Relaxed surfaces of Y3NiSn2 (Pnma)

Miller indices refer to the conventional cell with roughly a = 12.0 Å, b = 4.4 Å, c = 11.7 Å. A slab's termination, or an adsorbate's site, needn't be the most stable one. Unless it was free, the lattice is the bulk crystal's, which may come from another functional.

A (101) slab (4 Ni, 8 Sn and 12 Y atoms), relaxed in RPBE:
24
Lattice="4.4257 0 0 0 16.911 0 0 0 23.2973" pbc="T T F"
Y 1.106 4.598 7.716
Y 3.319 1.342 8.185
Sn 3.319 6.538 8.95
Y 1.106 8.742 9.134
Sn 3.319 15.315 9.297
Ni 3.319 3.887 9.387
Sn 1.106 2.437 9.967
Sn 3.319 10.792 9.957
Y 1.106 13.036 10.227
Y 1.106 5.388 11.055
Y 1.106 16.431 11.245
Ni 1.106 10.232 11.486
Ni 3.319 14.483 11.812
Y 3.319 8.284 12.052
Y 3.319 2.417 12.242
Y 3.319 11.68 13.07
Sn 3.319 5.368 13.33
Sn 1.106 13.924 13.34
Ni 1.106 3.917 13.91
Sn 1.106 9.401 14
Y 3.319 15.973 14.164
Sn 1.106 1.267 14.348
Y 1.106 6.462 15.113
Y 3.319 3.207 15.582

A (101) slab with H added as an adsorbate (1 H, 8 Ni, 16 Sn and 24 Y atoms), relaxed in RPBE with the first 30 atoms held:
49
Lattice="8.8515 0 0 0 16.911 0 0 0 23.2973" pbc="T T F"
Y 1.106 4.598 6.466
Y 5.532 4.598 6.466
Y 3.319 1.342 6.935
Y 7.745 1.342 6.935
Sn 3.319 6.538 7.7
Sn 7.745 6.538 7.7
Y 1.106 8.742 7.884
Y 5.532 8.742 7.884
Sn 3.319 15.315 8.047
Sn 7.745 15.315 8.047
Ni 3.319 3.887 8.137
Ni 7.745 3.887 8.137
Sn 1.106 2.437 8.717
Sn 5.532 2.437 8.717
Sn 3.319 10.792 8.707
Sn 7.745 10.792 8.707
Y 1.106 13.036 8.977
Y 5.532 13.036 8.977
Y 1.106 5.388 9.805
Y 5.532 5.388 9.805
Y 1.106 16.431 9.995
Y 5.532 16.431 9.995
Ni 1.106 10.232 10.236
Ni 5.532 10.232 10.236
Ni 3.319 14.483 10.562
Ni 7.745 14.483 10.562
Y 3.319 8.284 10.802
Y 7.745 8.284 10.802
Y 3.319 2.417 10.992
Y 7.745 2.417 10.992
Y 3.319 11.69 11.814
Y 7.745 11.667 11.828
Sn 3.319 5.327 11.929
Sn 1.098 13.927 12.095
Sn 5.541 13.927 12.095
Sn 7.745 5.413 12.204
Ni 1.112 3.946 12.688
Ni 5.526 3.946 12.688
Sn 1.114 9.389 12.754
Sn 5.524 9.389 12.754
Y 3.319 15.969 12.916
Y 7.745 16.005 12.911
Sn 1.136 1.294 13.114
Sn 5.502 1.294 13.114
Y 1.335 6.448 13.902
Y 5.304 6.448 13.902
Y 7.745 3.157 14.319
Y 3.319 3.439 14.379
H 3.319 5.727 15.033

A (101) slab with H added as an adsorbate (1 H, 8 Ni, 16 Sn and 24 Y atoms), relaxed in RPBE with the first 30 atoms held:
49
Lattice="8.8515 0 0 0 16.911 0 0 0 23.2973" pbc="T T F"
Y 1.106 4.598 6.466
Y 5.532 4.598 6.466
Y 3.319 1.342 6.935
Y 7.745 1.342 6.935
Sn 3.319 6.538 7.7
Sn 7.745 6.538 7.7
Y 1.106 8.742 7.884
Y 5.532 8.742 7.884
Sn 3.319 15.315 8.047
Sn 7.745 15.315 8.047
Ni 3.319 3.887 8.137
Ni 7.745 3.887 8.137
Sn 1.106 2.437 8.717
Sn 5.532 2.437 8.717
Sn 3.319 10.792 8.707
Sn 7.745 10.792 8.707
Y 1.106 13.036 8.977
Y 5.532 13.036 8.977
Y 1.106 5.388 9.805
Y 5.532 5.388 9.805
Y 1.106 16.431 9.995
Y 5.532 16.431 9.995
Ni 1.106 10.232 10.236
Ni 5.532 10.232 10.236
Ni 3.319 14.483 10.562
Ni 7.745 14.483 10.562
Y 3.319 8.284 10.802
Y 7.745 8.284 10.802
Y 3.319 2.417 10.992
Y 7.745 2.417 10.992
Y 3.323 11.683 11.816
Y 7.741 11.683 11.816
Sn 3.312 5.37 12.08
Sn 7.752 5.37 12.08
Sn 1.106 13.922 12.088
Sn 5.532 13.926 12.089
Ni 5.532 3.907 12.609
Sn 1.106 9.428 12.745
Sn 5.532 9.403 12.748
Ni 1.106 3.953 12.783
Y 3.319 15.973 12.915
Y 7.745 15.973 12.915
Sn 1.106 1.252 13.044
Sn 5.532 1.267 13.103
Y 5.532 6.463 13.849
Y 1.106 6.52 13.868
Y 3.317 3.205 14.319
Y 7.747 3.205 14.319
H 1.106 4.233 14.449

A (101) slab with OH added as an adsorbate (1 H, 8 Ni, 1 O, 16 Sn and 24 Y atoms), relaxed in RPBE with the first 30 atoms held:
50
Lattice="8.8515 0 0 0 16.911 0 0 0 23.2973" pbc="T T F"
Y 1.106 4.598 6.466
Y 5.532 4.598 6.466
Y 3.319 1.342 6.935
Y 7.745 1.342 6.935
Sn 3.319 6.538 7.7
Sn 7.745 6.538 7.7
Y 1.106 8.742 7.884
Y 5.532 8.742 7.884
Sn 3.319 15.315 8.047
Sn 7.745 15.315 8.047
Ni 3.319 3.887 8.137
Ni 7.745 3.887 8.137
Sn 1.106 2.437 8.717
Sn 5.532 2.437 8.717
Sn 3.319 10.792 8.707
Sn 7.745 10.792 8.707
Y 1.106 13.036 8.977
Y 5.532 13.036 8.977
Y 1.106 5.388 9.805
Y 5.532 5.388 9.805
Y 1.106 16.431 9.995
Y 5.532 16.431 9.995
Ni 1.106 10.232 10.236
Ni 5.532 10.232 10.236
Ni 3.319 14.483 10.562
Ni 7.745 14.483 10.562
Y 3.319 8.284 10.802
Y 7.745 8.284 10.802
Y 3.319 2.417 10.992
Y 7.745 2.417 10.992
Y 3.319 11.668 11.83
Y 7.745 11.691 11.814
Sn 7.745 5.327 11.922
Sn 1.115 13.931 12.097
Sn 5.523 13.931 12.097
Sn 3.319 5.41 12.196
Ni 1.092 3.955 12.703
Ni 5.547 3.955 12.702
Sn 1.098 9.39 12.755
Sn 5.541 9.389 12.755
Y 3.319 16.012 12.91
Y 7.745 15.976 12.914
Sn 1.077 1.302 13.123
Sn 5.561 1.302 13.124
Y 0.874 6.449 13.933
Y 5.764 6.448 13.934
Y 3.32 3.177 14.326
Y 7.745 3.416 14.382
O 7.745 5.829 15.222
H 7.745 5.948 16.19

A (101) slab with N added as an adsorbate (1 N, 8 Ni, 16 Sn and 24 Y atoms), relaxed in RPBE with the first 30 atoms held:
49
Lattice="8.8515 0 0 0 16.911 0 0 0 23.2973" pbc="T T F"
Y 1.106 4.598 6.466
Y 5.532 4.598 6.466
Y 3.319 1.342 6.935
Y 7.745 1.342 6.935
Sn 3.319 6.538 7.7
Sn 7.745 6.538 7.7
Y 1.106 8.742 7.884
Y 5.532 8.742 7.884
Sn 3.319 15.315 8.047
Sn 7.745 15.315 8.047
Ni 3.319 3.887 8.137
Ni 7.745 3.887 8.137
Sn 1.106 2.437 8.717
Sn 5.532 2.437 8.717
Sn 3.319 10.792 8.707
Sn 7.745 10.792 8.707
Y 1.106 13.036 8.977
Y 5.532 13.036 8.977
Y 1.106 5.388 9.805
Y 5.532 5.388 9.805
Y 1.106 16.431 9.995
Y 5.532 16.431 9.995
Ni 1.106 10.232 10.236
Ni 5.532 10.232 10.236
Ni 3.319 14.483 10.562
Ni 7.745 14.483 10.562
Y 3.319 8.284 10.802
Y 7.745 8.284 10.802
Y 3.319 2.417 10.992
Y 7.745 2.417 10.992
Sn 3.32 5.271 11.833
Y 3.319 11.698 11.808
Y 7.745 11.659 11.837
Sn 1.092 13.932 12.092
Sn 5.547 13.932 12.092
Sn 7.745 5.419 12.282
Ni 1.09 3.908 12.587
Ni 5.549 3.907 12.588
Sn 1.124 9.403 12.744
Sn 5.515 9.404 12.744
Y 3.319 15.948 12.92
Y 7.745 16.003 12.918
Sn 1.151 1.287 13.13
Sn 5.488 1.286 13.13
Y 1.486 6.446 13.98
Y 5.152 6.446 13.98
Y 7.745 3.089 14.262
Y 3.319 3.547 14.434
N 3.319 5.677 14.869

A (101) slab with N added as an adsorbate (1 N, 8 Ni, 16 Sn and 24 Y atoms), relaxed in RPBE with the first 30 atoms held:
49
Lattice="8.8515 0 0 0 16.911 0 0 0 23.2973" pbc="T T F"
Y 1.106 4.598 6.466
Y 5.532 4.598 6.466
Y 3.319 1.342 6.935
Y 7.745 1.342 6.935
Sn 3.319 6.538 7.7
Sn 7.745 6.538 7.7
Y 1.106 8.742 7.884
Y 5.532 8.742 7.884
Sn 3.319 15.315 8.047
Sn 7.745 15.315 8.047
Ni 3.319 3.887 8.137
Ni 7.745 3.887 8.137
Sn 1.106 2.437 8.717
Sn 5.532 2.437 8.717
Sn 3.319 10.792 8.707
Sn 7.745 10.792 8.707
Y 1.106 13.036 8.977
Y 5.532 13.036 8.977
Y 1.106 5.388 9.805
Y 5.532 5.388 9.805
Y 1.106 16.431 9.995
Y 5.532 16.431 9.995
Ni 1.106 10.232 10.236
Ni 5.532 10.232 10.236
Ni 3.319 14.483 10.562
Ni 7.745 14.483 10.562
Y 3.319 8.284 10.802
Y 7.745 8.284 10.802
Y 3.319 2.417 10.992
Y 7.745 2.417 10.992
Y 3.336 11.679 11.818
Y 7.729 11.679 11.818
Sn 3.326 5.343 12.076
Sn 7.739 5.343 12.076
Sn 1.106 13.905 12.079
Sn 5.532 13.946 12.104
Ni 5.532 3.891 12.526
Ni 1.106 3.929 12.602
Sn 1.106 9.431 12.747
Sn 5.532 9.397 12.752
Y 3.269 15.974 12.924
Y 7.795 15.974 12.924
Sn 5.532 1.2 12.967
Sn 1.106 1.358 13.22
Y 1.106 6.485 13.746
Y 5.532 6.36 13.955
Y 3.639 3.268 14.429
Y 7.425 3.268 14.429
N 5.532 4.346 14.775

A (101) slab (8 Ni, 16 Sn and 24 Y atoms, net moment 3.9 μB), relaxed in r2SCAN:
48
Lattice="4.3631 0 0 0 16.7443 0 0 0 31.6035" pbc="T T F"
Y 1.091 4.596 7.76
Y 3.272 1.405 8.131
Sn 3.272 6.477 9.022
Y 1.091 8.652 9.165
Sn 3.272 15.22 9.211
Ni 3.272 3.867 9.394
Sn 1.091 2.472 9.976
Sn 3.272 10.679 10.011
Y 1.091 12.956 10.029
Y 1.091 5.359 11.107
Y 1.091 16.326 11.168
Ni 1.091 10.132 11.492
Ni 3.272 14.4 11.652
Y 3.272 2.458 12.235
Y 3.272 8.302 12.171
Y 3.272 11.649 12.981
Sn 1.091 13.854 13.054
Sn 3.272 5.358 13.34
Ni 1.091 3.906 13.822
Sn 1.091 9.597 14.118
Y 3.272 15.753 14.233
Sn 1.091 1.283 14.264
Y 1.091 6.435 15.262
Y 3.272 3.252 15.631
Y 1.091 12.68 15.973
Y 3.272 9.497 16.342
Sn 3.272 14.649 17.34
Y 1.091 0.179 17.371
Sn 3.272 6.335 17.486
Ni 3.272 12.026 17.781
Sn 1.091 10.574 18.263
Sn 3.272 2.078 18.549
Y 1.091 4.283 18.622
Y 1.091 7.63 19.432
Y 1.091 13.474 19.368
Ni 1.091 1.532 19.951
Ni 3.272 5.8 20.112
Y 3.272 16.35 20.435
Y 3.272 10.573 20.496
Y 3.272 2.976 21.574
Sn 1.091 5.253 21.593
Sn 3.272 13.46 21.628
Ni 1.091 12.065 22.21
Sn 1.091 0.713 22.393
Y 3.272 7.28 22.438
Sn 1.091 9.455 22.582
Y 1.091 14.527 23.472
Y 3.272 11.336 23.844

A (101) slab with NiY beyond the crystal's formula (16 Ni, 30 Sn and 46 Y atoms, net moment 9.6 μB), relaxed in r2SCAN:
92
Lattice="8.7262 0 0 0 16.7443 0 0 0 31.6035" pbc="T T F"
Y 0.943 4.702 7.826
Y 5.601 4.703 7.827
Y 7.634 1.397 8.309
Sn 3.272 6.533 8.875
Sn 7.636 6.566 9.177
Y 1.105 8.709 9.187
Y 5.44 8.708 9.186
Sn 7.635 15.266 9.324
Ni 3.272 4.03 9.469
Ni 7.635 3.881 9.555
Sn 1.284 2.423 9.788
Sn 5.259 2.423 9.787
Sn 3.273 10.746 10.035
Sn 7.635 10.699 10.062
Y 1.06 12.953 10.191
Y 5.485 12.954 10.197
Y 1.156 5.328 11.093
Y 5.388 5.329 11.094
Y 1.245 16.26 11.157
Y 5.299 16.26 11.159
Ni 1.1 10.165 11.527
Ni 5.444 10.156 11.524
Ni 3.272 14.361 11.635
Ni 7.633 14.434 11.754
Y 7.636 2.389 12.062
Y 3.271 2.454 12.213
Y 3.266 8.333 12.182
Y 7.642 8.296 12.184
Y 3.276 11.667 13.038
Y 7.631 11.659 13.055
Sn 1.077 13.87 13.144
Sn 5.466 13.871 13.152
Sn 7.636 5.301 13.261
Sn 3.271 5.372 13.34
Ni 1.096 3.895 13.791
Ni 5.448 3.896 13.798
Sn 1.091 9.6 14.149
Sn 5.453 9.583 14.137
Sn 1.08 1.278 14.198
Sn 5.464 1.279 14.185
Y 3.272 15.767 14.243
Y 7.634 15.762 14.276
Y 1.072 6.432 15.228
Y 5.473 6.426 15.228
Y 7.636 3.213 15.545
Y 3.271 3.248 15.583
Y 1.092 12.685 16.02
Y 5.453 12.719 16.059
Y 3.291 9.501 16.375
Y 7.616 9.506 16.375
Y 5.455 0.17 17.328
Y 1.091 0.165 17.361
Sn 3.283 14.655 17.405
Sn 7.625 14.653 17.418
Sn 3.272 6.332 17.455
Sn 7.636 6.35 17.466
Ni 3.267 12.038 17.813
Ni 7.641 12.037 17.806
Sn 1.092 10.561 18.263
Sn 5.453 10.631 18.342
Sn 3.286 2.062 18.46
Sn 7.623 2.061 18.452
Y 5.458 4.273 18.548
Y 1.087 4.266 18.565
Y 1.097 7.6 19.422
Y 5.448 7.636 19.42
Y 1.092 13.478 19.391
Y 5.453 13.544 19.542
Ni 5.456 1.498 19.849
Ni 1.091 1.571 19.968
Ni 3.263 5.767 20.077
Ni 7.645 5.777 20.079
Y 3.118 16.417 20.447
Y 7.79 16.416 20.445
Y 3.207 10.604 20.511
Y 7.701 10.603 20.51
Y 3.303 2.979 21.412
Y 7.604 2.978 21.407
Sn 5.454 5.233 21.541
Sn 1.091 5.186 21.569
Sn 3.079 13.509 21.816
Sn 7.83 13.509 21.817
Ni 5.454 12.052 22.049
Ni 1.091 11.902 22.135
Sn 5.454 0.667 22.28
Y 3.258 7.224 22.417
Y 7.649 7.225 22.417
Sn 5.454 9.367 22.427
Sn 1.091 9.399 22.728
Y 5.455 14.535 23.294
Y 3.42 11.23 23.777
Y 7.488 11.229 23.777

A (101) slab with Ni3Sn2Y beyond the crystal's formula (18 Ni, 32 Sn and 46 Y atoms, net moment 6.3 μB), relaxed in r2SCAN:
96
Lattice="4.3631 0 0 0 33.4885 0 0 0 31.6035" pbc="T T F"
Y 1.091 21.368 7.746
Y 1.091 4.718 7.778
Y 3.272 18.161 8.121
Sn 3.272 23.26 9.013
Sn 3.272 6.43 9.069
Y 1.091 8.62 9.192
Sn 3.272 15.215 9.199
Y 1.091 25.448 9.176
Ni 3.272 3.767 9.328
Sn 3.272 32.101 9.276
Ni 3.272 20.639 9.376
Sn 1.091 2.402 9.671
Ni 3.272 1.146 9.781
Sn 3.272 10.645 10.016
Y 1.091 12.945 10.035
Sn 1.091 19.236 9.957
Sn 3.272 27.498 10.025
Y 1.091 29.787 10.075
Y 1.091 5.261 11.134
Y 1.091 22.129 11.093
Y 1.091 16.329 11.153
Y 1.091 33.134 11.218
Ni 1.091 10.096 11.496
Ni 1.091 26.916 11.499
Ni 3.272 14.398 11.643
Ni 3.272 31.144 11.706
Y 3.272 2.415 12.164
Y 3.272 8.273 12.19
Y 3.272 19.221 12.211
Y 3.272 25.077 12.165
Y 3.272 11.64 12.984
Sn 1.091 13.851 13.049
Y 3.272 28.41 13.013
Sn 1.091 30.602 13.11
Sn 3.272 5.331 13.338
Sn 3.272 22.121 13.324
Ni 1.091 3.868 13.785
Ni 1.091 20.661 13.797
Sn 1.091 9.591 14.125
Sn 1.091 26.345 14.125
Y 3.272 15.747 14.226
Sn 1.091 18.031 14.222
Sn 1.091 1.27 14.254
Y 3.272 32.471 14.287
Y 1.091 6.416 15.254
Y 1.091 23.185 15.252
Y 3.272 3.239 15.623
Y 3.272 20.006 15.603
Y 1.091 12.693 15.98
Y 1.091 29.415 16.001
Y 3.272 9.516 16.35
Y 3.272 26.236 16.351
Sn 3.272 14.663 17.35
Y 1.091 16.95 17.316
Y 1.091 0.185 17.377
Sn 3.272 31.389 17.382
Sn 3.272 6.341 17.478
Sn 3.272 23.076 17.479
Ni 3.272 12.064 17.819
Ni 3.272 28.76 17.806
Sn 1.091 10.601 18.265
Sn 1.091 27.3 18.28
Sn 3.272 18.819 18.494
Sn 3.272 2.081 18.555
Y 1.091 4.292 18.62
Y 1.091 21.011 18.591
Y 1.091 7.659 19.414
Y 1.091 13.517 19.44
Y 1.091 24.344 19.438
Y 1.091 30.2 19.393
Ni 1.091 18.277 19.898
Ni 1.091 1.534 19.961
Ni 3.272 5.836 20.107
Ni 3.272 22.505 20.105
Y 3.272 16.286 20.385
Y 3.272 10.671 20.47
Y 3.272 27.291 20.511
Y 3.272 33.092 20.45
Y 3.272 19.634 21.529
Y 3.272 2.987 21.568
Sn 1.091 5.287 21.587
Sn 1.091 21.923 21.578
Sn 3.272 30.184 21.647
Ni 1.091 14.787 21.823
Sn 3.272 13.53 21.933
Ni 1.091 28.782 22.227
Ni 1.091 12.165 22.275
Sn 1.091 17.32 22.328
Sn 1.091 0.717 22.404
Y 3.272 7.312 22.412
Y 3.272 23.973 22.427
Sn 1.091 9.502 22.535
Sn 1.091 26.161 22.591
Y 1.091 31.26 23.482
Y 3.272 11.214 23.826
Y 3.272 28.053 23.857

A (101) slab with NiY3 beyond the crystal's formula (16 Ni, 30 Sn and 48 Y atoms, net moment 7.5 μB), relaxed in r2SCAN:
94
Lattice="8.7262 0 0 0 16.7443 0 0 0 31.6035" pbc="T T F"
Y 1.091 4.582 7.756
Y 5.453 4.582 7.755
Y 7.637 1.411 8.146
Y 3.27 1.483 8.195
Sn 3.272 6.494 9.007
Sn 7.635 6.486 9.022
Y 1.089 8.663 9.151
Y 5.455 8.663 9.151
Sn 7.635 15.303 9.258
Ni 3.272 3.88 9.378
Ni 7.634 3.867 9.407
Sn 1.093 2.464 9.997
Sn 5.451 2.461 9.994
Sn 3.272 10.716 9.982
Sn 7.635 10.682 10.022
Y 1.056 12.942 10.148
Y 5.488 12.942 10.148
Y 1.092 5.358 11.102
Y 5.452 5.355 11.101
Y 1.22 16.271 11.164
Y 5.324 16.271 11.163
Ni 1.099 10.135 11.49
Ni 5.445 10.135 11.49
Ni 3.272 14.358 11.587
Ni 7.636 14.43 11.683
Y 3.273 2.434 12.227
Y 7.635 2.426 12.221
Y 3.272 8.321 12.153
Y 7.636 8.303 12.169
Y 3.272 11.676 12.975
Y 7.635 11.659 13.007
Sn 1.077 13.871 13.105
Sn 5.467 13.872 13.104
Sn 7.635 5.349 13.323
Sn 3.273 5.357 13.323
Ni 1.091 3.896 13.793
Ni 5.453 3.897 13.802
Sn 1.095 9.601 14.118
Sn 5.45 9.6 14.117
Sn 1.087 1.275 14.25
Sn 5.457 1.277 14.245
Y 3.272 15.757 14.234
Y 7.635 15.752 14.261
Y 1.09 6.433 15.247
Y 5.454 6.43 15.252
Y 7.639 3.246 15.608
Y 3.268 3.251 15.608
Y 1.095 12.681 15.995
Y 5.45 12.686 15.995
Y 3.273 9.5 16.356
Y 7.635 9.502 16.352
Y 5.454 0.18 17.342
Y 1.091 0.175 17.369
Sn 3.276 14.658 17.354
Sn 7.632 14.656 17.359
Sn 3.268 6.332 17.485
Sn 7.639 6.333 17.486
Ni 3.272 12.037 17.81
Ni 7.636 12.036 17.801
Sn 1.091 10.575 18.281
Sn 5.454 10.583 18.281
Sn 3.286 2.061 18.498
Sn 7.622 2.06 18.499
Y 1.091 4.257 18.629
Y 5.454 4.273 18.596
Y 5.454 7.629 19.434
Y 1.09 13.498 19.377
Y 5.454 13.506 19.383
Y 1.091 7.611 19.45
Ni 5.454 1.503 19.921
Ni 1.091 1.575 20.017
Ni 3.264 5.797 20.113
Ni 7.644 5.797 20.114
Y 3.143 16.405 20.439
Y 7.765 16.405 20.441
Y 3.271 10.574 20.502
Y 7.637 10.577 20.502
Y 3.307 2.99 21.456
Y 7.601 2.99 21.456
Sn 1.091 5.216 21.622
Sn 5.454 5.25 21.581
Sn 3.27 13.468 21.607
Sn 7.638 13.471 21.61
Ni 1.091 12.052 22.226
Ni 5.455 12.065 22.196
Sn 5.454 0.629 22.345
Y 3.274 7.269 22.453
Y 7.634 7.269 22.452
Sn 1.091 9.438 22.596
Sn 5.454 9.446 22.582
Y 1.093 14.449 23.409
Y 5.452 14.521 23.458
Y 3.272 11.35 23.848
Y 7.636 11.351 23.848

A (101) slab with Y2 beyond the crystal's formula (16 Ni, 32 Sn and 50 Y atoms, net moment 11.3 μB), relaxed in r2SCAN:
98
Lattice="4.3631 0 0 0 33.4885 0 0 0 33.2261" pbc="T T F"
Y 1.091 32.31 7.885
Y 1.091 4.618 8.574
Y 1.091 21.296 8.579
Y 3.272 1.4 8.905
Y 3.272 18.126 8.957
Sn 3.272 6.491 9.827
Sn 3.272 23.173 9.829
Sn 3.272 31.761 9.88
Y 1.091 8.665 9.971
Sn 3.272 15.207 10.045
Y 1.091 25.338 9.957
Ni 3.272 3.882 10.178
Ni 3.272 20.574 10.221
Sn 1.091 2.501 10.81
Sn 3.272 10.68 10.829
Sn 1.091 19.191 10.809
Sn 3.272 27.348 10.804
Y 1.091 12.953 10.859
Y 1.091 29.59 10.864
Y 1.091 5.392 11.925
Y 1.091 22.081 11.931
Y 1.091 33.023 11.869
Y 1.091 16.313 12.003
Ni 1.091 10.129 12.308
Ni 1.091 26.819 12.294
Ni 3.272 31.145 12.426
Ni 3.272 14.396 12.488
Y 3.272 2.462 13.033
Y 3.272 8.305 12.985
Y 3.272 25.018 12.988
Y 3.272 19.184 13.071
Y 3.272 11.648 13.803
Y 3.272 28.389 13.753
Sn 1.091 30.622 13.824
Sn 1.091 13.85 13.889
Sn 3.272 5.366 14.149
Sn 3.272 22.085 14.167
Ni 1.091 3.911 14.615
Ni 1.091 20.638 14.66
Sn 1.091 9.599 14.934
Sn 1.091 26.348 14.92
Y 3.272 32.519 15.01
Sn 1.091 1.29 15.056
Y 3.272 15.747 15.069
Sn 1.091 18.019 15.106
Y 1.091 6.435 16.068
Y 1.091 23.175 16.085
Y 3.272 3.252 16.423
Y 3.272 19.983 16.472
Y 1.091 12.68 16.803
Y 1.091 29.438 16.755
Y 3.272 26.246 17.141
Y 3.272 9.497 17.158
Sn 3.272 31.401 18.12
Y 1.091 0.185 18.157
Sn 3.272 14.642 18.17
Y 1.091 16.901 18.216
Sn 3.272 6.333 18.292
Sn 3.272 23.073 18.306
Ni 3.272 12.022 18.611
Ni 3.272 28.783 18.566
Sn 1.091 10.567 19.078
Sn 1.091 27.336 19.059
Sn 3.272 2.082 19.338
Y 1.091 4.284 19.423
Sn 3.272 18.798 19.402
Y 1.091 21.032 19.474
Y 1.091 7.627 20.241
Y 1.091 13.47 20.193
Y 1.091 24.403 20.238
Y 1.091 30.237 20.155
Ni 1.091 1.536 20.738
Ni 1.091 18.275 20.8
Ni 3.272 5.804 20.918
Ni 3.272 22.602 20.932
Y 3.272 33.108 21.223
Y 3.272 10.541 21.301
Y 3.272 27.34 21.296
Y 3.272 16.398 21.357
Y 3.272 2.979 22.367
Sn 1.091 5.252 22.397
Sn 3.272 13.431 22.416
Y 3.272 19.83 22.362
Sn 1.091 22.072 22.422
Sn 3.272 30.23 22.417
Ni 1.091 12.05 23.048
Ni 1.091 28.847 23.005
Sn 1.091 0.726 23.182
Y 3.272 7.267 23.255
Sn 1.091 17.66 23.347
Y 3.272 24.083 23.269
Sn 1.091 9.441 23.399
Sn 1.091 26.248 23.397
Y 1.091 14.532 24.321
Y 1.091 31.295 24.27
Y 3.272 28.125 24.647
Y 3.272 11.314 24.652
Y 3.272 17.11 25.341

A (101) slab with NiSn2Y beyond the crystal's formula (16 Ni, 32 Sn and 46 Y atoms, net moment 9.8 μB), relaxed in r2SCAN:
94
Lattice="8.7262 0 0 0 16.7443 0 0 0 31.6035" pbc="T T F"
Y 0.95 4.701 7.824
Y 5.594 4.701 7.825
Y 7.634 1.364 8.315
Sn 3.272 6.507 8.889
Sn 7.635 6.561 9.163
Y 1.109 8.693 9.174
Y 5.435 8.693 9.173
Sn 7.635 15.14 9.218
Sn 3.273 15.19 9.331
Ni 7.635 3.899 9.54
Ni 3.271 3.998 9.466
Sn 1.251 2.432 9.789
Sn 5.292 2.433 9.789
Sn 3.272 10.686 10.038
Sn 7.635 10.672 10.049
Y 1.074 12.946 10.082
Y 5.47 12.946 10.084
Y 1.149 5.329 11.095
Y 5.395 5.331 11.096
Y 1.051 16.309 11.185
Y 5.493 16.31 11.187
Ni 1.096 10.135 11.521
Ni 5.448 10.13 11.519
Ni 3.273 14.418 11.745
Ni 7.634 14.395 11.7
Y 7.636 2.442 12.092
Y 3.271 2.433 12.191
Y 3.27 8.313 12.189
Y 7.638 8.295 12.182
Y 3.274 11.669 13.004
Y 7.634 11.652 13.025
Sn 1.081 13.862 13.113
Sn 5.463 13.861 13.119
Sn 7.636 5.325 13.286
Sn 3.272 5.35 13.339
Ni 1.09 3.899 13.801
Ni 5.454 3.9 13.803
Sn 1.092 9.601 14.143
Sn 5.453 9.592 14.139
Sn 1.081 1.289 14.208
Sn 5.464 1.287 14.195
Y 7.634 15.75 14.272
Y 3.273 15.769 14.267
Y 1.081 6.433 15.236
Y 5.463 6.432 15.235
Y 3.275 3.246 15.599
Y 7.633 3.235 15.575
Y 1.088 12.686 16.005
Y 5.457 12.697 16.029
Y 3.282 9.499 16.367
Y 7.626 9.5 16.368
Y 1.09 0.163 17.337
Y 5.455 0.182 17.332
Sn 3.282 14.643 17.395
Sn 7.626 14.646 17.409
Sn 3.271 6.332 17.46
Sn 7.637 6.34 17.464
Ni 3.273 12.033 17.803
Ni 7.636 12.033 17.8
Sn 1.091 10.582 18.264
Sn 5.454 10.608 18.318
Sn 3.282 2.071 18.49
Sn 7.626 2.071 18.484
Y 1.089 4.263 18.599
Y 5.456 4.28 18.578
Y 1.093 7.619 19.414
Y 5.452 7.637 19.422
Y 1.092 13.499 19.413
Y 5.453 13.49 19.512
Ni 1.09 1.514 19.858
Ni 5.455 1.537 19.904
Ni 3.267 5.797 20.083
Ni 7.641 5.802 20.084
Y 3.312 16.367 20.419
Y 7.596 16.367 20.416
Y 3.214 10.603 20.508
Y 7.694 10.601 20.507
Y 3.289 2.986 21.522
Y 7.619 2.986 21.519
Sn 1.091 5.246 21.565
Sn 5.454 5.26 21.554
Sn 3.112 13.5 21.815
Sn 7.797 13.499 21.814
Ni 1.092 11.935 22.137
Ni 5.454 12.033 22.063
Sn 1.091 0.742 22.273
Sn 5.455 0.793 22.386
Y 3.254 7.239 22.429
Y 7.654 7.239 22.43
Sn 5.454 9.371 22.441
Sn 1.091 9.425 22.714
Y 5.455 14.568 23.288
Y 3.413 11.231 23.78
Y 7.496 11.231 23.779
